Relaxed structures: P21/m ZrTe3(001) on Fd-3m ZnAl2O4(100)

3 cells of ZrTe3(001) on 2 of ZnAl2O4(100), with [100] along [011]; the film is strained by −3.6% and −4.3% in the plane and +2.9% along its normal. The learned potential PET-MAD placed the film on the substrate, for up to three pairs of terminations. DFT then relaxed up to 6 Å on each side of the interface, with the rest of the substrate held and the rest of the film rigid, and the same atoms of each slab alone.

The interface (36 Al, 72 O, 36 Te, 18 Zn and 12 Zr atoms), relaxed in r2SCAN+rVV10:
174
Lattice="5.7 0 0 0 11.4001 0 0 0 51.84" pbc="T T F"
O 1.256 3.025 6.601
O 1.256 8.725 6.601
O 4.095 4.468 7.11
O 4.095 10.168 7.11
Al 5.627 3.745 7.277
Al 5.627 9.445 7.277
Zn 2.728 3.066 7.742
Zn 2.728 8.766 7.742
O 5.605 1.133 8.779
Al 4.187 5.597 8.838
O 5.605 6.833 8.779
Al 4.187 11.297 8.838
O 2.794 1.261 8.923
O 0.087 4.39 8.935
O 2.794 6.961 8.923
O 0.087 10.09 8.935
Al 1.339 0.062 9.149
Al 1.339 5.763 9.149
O 2.712 4.457 9.166
O 2.712 10.157 9.166
Zn 5.699 2.673 9.986
Zn 5.699 8.373 9.986
O 4.083 0.008 10.842
O 4.083 5.708 10.842
O 1.557 0.072 10.953
Al 2.865 1.448 10.968
Al 2.824 4.289 11.004
O 1.557 5.772 10.953
Al 2.865 7.148 10.968
Al 2.824 9.989 11.004
O 1.567 2.847 11.113
O 4.112 2.855 11.094
O 1.567 8.547 11.113
O 4.112 8.555 11.094
Zn 5.629 0.003 12.014
Zn 5.629 5.702 12.014
O 2.85 1.587 12.894
O 2.85 4.113 12.894
O 2.85 7.287 12.894
O 2.85 9.813 12.894
Al 1.425 2.85 13.009
Al 4.275 2.85 13.009
Al 1.425 8.55 13.009
Al 4.275 8.55 13.009
O 0 1.587 13.123
O 0 4.113 13.123
O 0 7.287 13.123
O 0 9.813 13.123
Zn 2.85 0 14.017
Zn 2.85 5.7 14.017
O 1.263 2.85 14.91
O 4.437 2.85 14.91
O 1.263 8.55 14.91
O 4.437 8.55 14.91
Al 0 1.425 15.024
Al 0 4.275 15.024
Al 0 7.125 15.024
Al 0 9.975 15.024
O 1.263 0 15.139
O 4.437 0 15.139
O 1.263 5.7 15.139
O 4.437 5.7 15.139
Zn 2.85 2.85 16.032
Zn 2.85 8.55 16.032
O 0 1.263 16.925
O 0 4.437 16.925
O 0 6.963 16.925
O 0 10.137 16.925
Al 1.425 0 17.039
Al 4.275 0 17.039
Al 1.425 5.7 17.039
Al 4.275 5.7 17.039
O 2.85 1.263 17.154
O 2.85 4.437 17.154
O 2.85 6.963 17.154
O 2.85 10.137 17.154
Zn 0 2.85 18.047
Zn 0 8.55 18.047
O 1.587 0 18.94
O 4.113 0 18.94
O 1.587 5.7 18.94
O 4.113 5.7 18.94
Al 2.85 1.425 19.055
Al 2.85 4.275 19.055
Al 2.85 7.125 19.055
Al 2.85 9.975 19.055
O 1.587 2.85 19.169
O 4.113 2.85 19.169
O 1.587 8.55 19.169
O 4.113 8.55 19.169
Zn 5.696 0.024 20.017
Zn 0.003 5.761 20.052
O 2.852 9.82 20.938
O 2.844 1.592 20.964
O 2.853 4.125 20.971
O 2.855 7.274 20.972
Al 1.438 2.871 21.087
Al 4.259 2.86 21.078
O 0.001 4.107 21.1
Al 1.436 8.545 21.094
Al 4.272 8.53 21.119
O 5.692 9.862 21.126
O 5.699 1.584 21.187
O 0.027 7.304 21.198
Zn 2.774 11.385 21.985
Zn 2.955 5.714 22.16
Al 5.667 4.33 22.91
O 1.264 8.682 22.949
Al 0 1.453 23.038
O 1.225 2.876 23.024
O 4.444 2.894 23.011
O 4.466 8.605 22.982
Al 5.647 10.015 22.956
O 1.285 5.606 23.215
O 4.559 5.72 23.21
Al 5.662 7.205 23.187
O 1.258 0.028 23.344
O 4.421 0.045 23.268
Zn 2.855 3.068 24.423
Al 3.013 0.003 24.6
Zn 1.994 8.614 24.83
Al 1.582 5.795 24.997
O 0.673 7.268 24.974
O 3.029 1.485 25.341
O 3.128 9.88 25.301
O 2.575 4.574 25.496
Te 0.836 10.353 27.746
Te 0.876 2.752 27.791
Te 4.081 6.657 27.837
Te 1.176 6.519 28.13
Te 3.832 2.822 28.178
Te 3.816 10.436 28.238
Zr 5.322 0.91 29.777
Zr 5.346 4.669 29.781
Zr 5.357 8.507 29.765
Te 2.506 8.497 30.948
Te 2.477 0.899 30.953
Te 2.503 4.688 30.956
Te 5.346 2.788 32.031
Te 5.348 6.588 32.008
Te 5.35 10.39 32.021
Zr 2.496 2.792 33.204
Zr 2.496 6.592 33.204
Zr 2.496 10.392 33.204
Te 1.081 0.89 34.931
Te 1.081 4.69 34.931
Te 1.081 8.49 34.931
Te 3.882 0.896 34.974
Te 3.882 4.696 34.974
Te 3.882 8.496 34.974
Te 2.389 2.773 38.425
Te 5.298 2.808 38.369
Te 2.389 6.573 38.425
Te 5.298 6.608 38.369
Te 2.389 10.373 38.425
Te 5.298 10.408 38.369
Zr 0.977 0.885 40.148
Zr 0.977 4.685 40.148
Zr 0.977 8.486 40.148
Te 3.826 0.894 41.347
Te 3.826 4.694 41.347
Te 3.826 8.494 41.347
Te 0.971 2.785 42.401
Te 0.971 6.585 42.401
Te 0.971 10.385 42.401
Zr 3.824 2.793 43.612
Zr 3.824 6.593 43.612
Zr 3.824 10.393 43.612
Te 2.408 0.887 45.327
Te 5.229 0.898 45.344
Te 2.408 4.687 45.327
Te 5.229 4.698 45.344
Te 2.408 8.487 45.327
Te 5.229 8.498 45.344

The strained slab of P21/m ZrTe3(001) alone (36 Te and 12 Zr atoms), relaxed in r2SCAN+rVV10:
48
Lattice="5.7 0 0 0 11.4001 0 0 0 30.72" pbc="T T F"
Te 1.131 2.806 6.687
Te 4.042 2.818 6.681
Te 1.136 6.605 6.696
Te 4.047 6.618 6.674
Te 1.126 10.406 6.679
Te 4.037 10.419 6.69
Zr 5.435 0.912 8.467
Zr 5.436 4.711 8.467
Zr 5.435 8.512 8.467
Te 2.587 0.909 9.64
Te 2.587 4.709 9.64
Te 2.587 8.509 9.64
Te 5.433 2.812 10.713
Te 5.433 6.612 10.712
Te 5.434 10.412 10.713
Zr 2.584 2.809 11.889
Zr 2.584 6.609 11.889
Zr 2.584 10.409 11.889
Te 1.17 0.907 13.616
Te 1.17 4.707 13.616
Te 1.17 8.507 13.616
Te 3.97 0.913 13.659
Te 3.97 4.713 13.659
Te 3.97 8.513 13.659
Te 2.478 2.79 17.11
Te 5.386 2.825 17.054
Te 2.478 6.59 17.11
Te 5.386 6.625 17.054
Te 2.478 10.39 17.11
Te 5.386 10.425 17.054
Zr 1.065 0.902 18.833
Zr 1.065 4.702 18.833
Zr 1.065 8.502 18.833
Te 3.914 0.911 20.032
Te 3.914 4.711 20.032
Te 3.914 8.511 20.032
Te 1.06 2.802 21.086
Te 1.06 6.602 21.086
Te 1.06 10.402 21.086
Zr 3.913 2.81 22.297
Zr 3.913 6.61 22.297
Zr 3.913 10.41 22.297
Te 2.497 0.904 24.012
Te 5.317 0.915 24.029
Te 2.497 4.704 24.012
Te 5.317 4.715 24.029
Te 2.497 8.504 24.012
Te 5.317 8.515 24.029

The interface (36 Al, 72 O, 36 Te, 18 Zn and 12 Zr atoms), relaxed in r2SCAN+rVV10:
174
Lattice="5.7 0 0 0 11.4001 0 0 0 51.84" pbc="T T F"
O 1.222 3.282 6.536
O 1.222 8.982 6.536
O 4.199 5.044 7.027
O 4.199 10.744 7.027
Al 5.586 4.091 7.117
Al 5.586 9.791 7.117
Zn 2.373 2.898 7.923
Zn 2.373 8.599 7.923
Al 4.188 5.674 8.75
Al 4.188 11.374 8.75
O 5.65 1.139 8.83
O 5.65 6.839 8.83
O 0.074 4.367 8.891
O 0.074 10.068 8.891
O 2.756 1.27 8.957
O 2.756 6.97 8.957
O 2.735 4.435 9.117
O 2.735 10.135 9.117
Al 1.321 0.015 9.177
Al 1.321 5.715 9.177
Zn 5.686 2.701 9.958
Zn 5.686 8.401 9.958
O 4.08 0.008 10.82
O 4.08 5.708 10.82
O 1.575 0.033 10.964
Al 2.866 1.433 10.982
Al 2.852 4.278 10.982
O 1.575 5.733 10.964
Al 2.866 7.133 10.982
Al 2.852 9.978 10.982
O 1.579 2.838 11.09
O 4.114 2.848 11.082
O 1.579 8.538 11.09
O 4.114 8.548 11.082
Zn 5.621 0 11.996
Zn 5.621 5.7 11.996
O 2.85 1.587 12.881
O 2.85 4.113 12.881
O 2.85 7.287 12.881
O 2.85 9.813 12.881
Al 1.425 2.85 12.995
Al 4.275 2.85 12.995
Al 1.425 8.55 12.995
Al 4.275 8.55 12.995
O 0 1.587 13.11
O 0 4.113 13.11
O 0 7.287 13.11
O 0 9.813 13.11
Zn 2.85 0 14.003
Zn 2.85 5.7 14.003
O 1.263 2.85 14.896
O 4.437 2.85 14.896
O 1.263 8.55 14.896
O 4.437 8.55 14.896
Al 0 1.425 15.011
Al 0 4.275 15.011
Al 0 7.125 15.011
Al 0 9.975 15.011
O 1.263 0 15.125
O 4.437 0 15.125
O 1.263 5.7 15.125
O 4.437 5.7 15.125
Zn 2.85 2.85 16.018
Zn 2.85 8.55 16.018
O 0 1.263 16.912
O 0 4.437 16.912
O 0 6.963 16.912
O 0 10.137 16.912
Al 1.425 0 17.026
Al 4.275 0 17.026
Al 1.425 5.7 17.026
Al 4.275 5.7 17.026
O 2.85 1.263 17.14
O 2.85 4.437 17.14
O 2.85 6.963 17.14
O 2.85 10.137 17.14
Zn 0 2.85 18.034
Zn 0 8.55 18.034
O 1.587 0 18.927
O 4.113 0 18.927
O 1.587 5.7 18.927
O 4.113 5.7 18.927
Al 2.85 1.425 19.041
Al 2.85 4.275 19.041
Al 2.85 7.125 19.041
Al 2.85 9.975 19.041
O 1.587 2.85 19.156
O 4.113 2.85 19.156
O 1.587 8.55 19.156
O 4.113 8.55 19.156
Zn 0 5.617 20.042
Zn 0 11.328 20.041
O 2.863 7.281 20.944
O 2.856 1.576 20.952
O 2.851 4.111 20.957
Al 4.275 8.568 21.048
O 2.856 9.819 20.958
O 5.675 1.573 21.085
Al 1.424 2.851 21.061
Al 4.267 2.859 21.058
O 5.684 7.281 21.06
Al 1.431 8.555 21.052
O 5.692 4.075 21.222
O 0.004 9.787 21.221
Zn 2.978 5.685 22.08
Zn 2.962 11.386 22.109
Al 5.689 7.022 22.845
Al 5.69 1.325 22.877
O 1.265 2.742 22.934
O 1.276 8.435 22.924
O 4.442 8.461 23.028
O 4.423 2.758 23.073
O 1.312 0.054 23.207
O 4.559 5.662 23.165
O 1.319 5.769 23.16
O 4.547 11.368 23.201
Al 0.007 4.198 23.278
Al 0.012 9.898 23.263
Zn 2.842 8.036 24.043
Zn 2.821 2.35 24.116
O 0.562 4.241 25.02
Al 1.586 5.581 24.951
O 0.521 9.875 25.01
Al 1.483 11.269 25.039
O 2.647 6.802 25.392
O 2.305 1.259 25.507
Te 3.901 3.354 27.781
Te 0.586 7.152 27.756
Te 3.872 10.891 27.892
Te 0.94 3.353 28.181
Te 0.95 10.971 28.156
Te 3.589 7.144 28.284
Zr 5.16 1.467 29.791
Zr 5.133 5.244 29.791
Zr 5.149 9.036 29.813
Te 2.312 1.456 30.972
Te 2.287 5.244 30.977
Te 2.298 9.049 30.981
Te 5.142 3.348 32.045
Te 5.151 10.956 32.035
Te 5.153 7.138 32.052
Zr 2.299 3.349 33.227
Zr 2.299 7.149 33.227
Zr 2.299 10.949 33.227
Te 0.913 1.445 34.998
Te 3.714 1.451 34.955
Te 0.913 5.245 34.998
Te 3.714 5.251 34.955
Te 0.913 9.045 34.998
Te 3.714 9.051 34.955
Te 5.197 3.333 38.393
Te 2.406 3.368 38.449
Te 5.197 7.133 38.393
Te 2.406 7.168 38.449
Te 5.197 10.933 38.393
Te 2.406 10.968 38.449
Zr 3.818 1.456 40.172
Zr 3.818 5.255 40.172
Zr 3.818 9.056 40.172
Te 0.969 1.447 41.371
Te 0.969 5.247 41.371
Te 0.969 9.047 41.371
Te 3.824 3.356 42.425
Te 3.824 7.156 42.425
Te 3.824 10.956 42.425
Zr 0.971 3.348 43.636
Zr 0.971 7.148 43.636
Zr 0.971 10.948 43.636
Te 5.266 1.443 45.368
Te 2.387 1.454 45.35
Te 5.266 5.243 45.368
Te 2.387 5.254 45.35
Te 5.266 9.043 45.368
Te 2.387 9.054 45.35
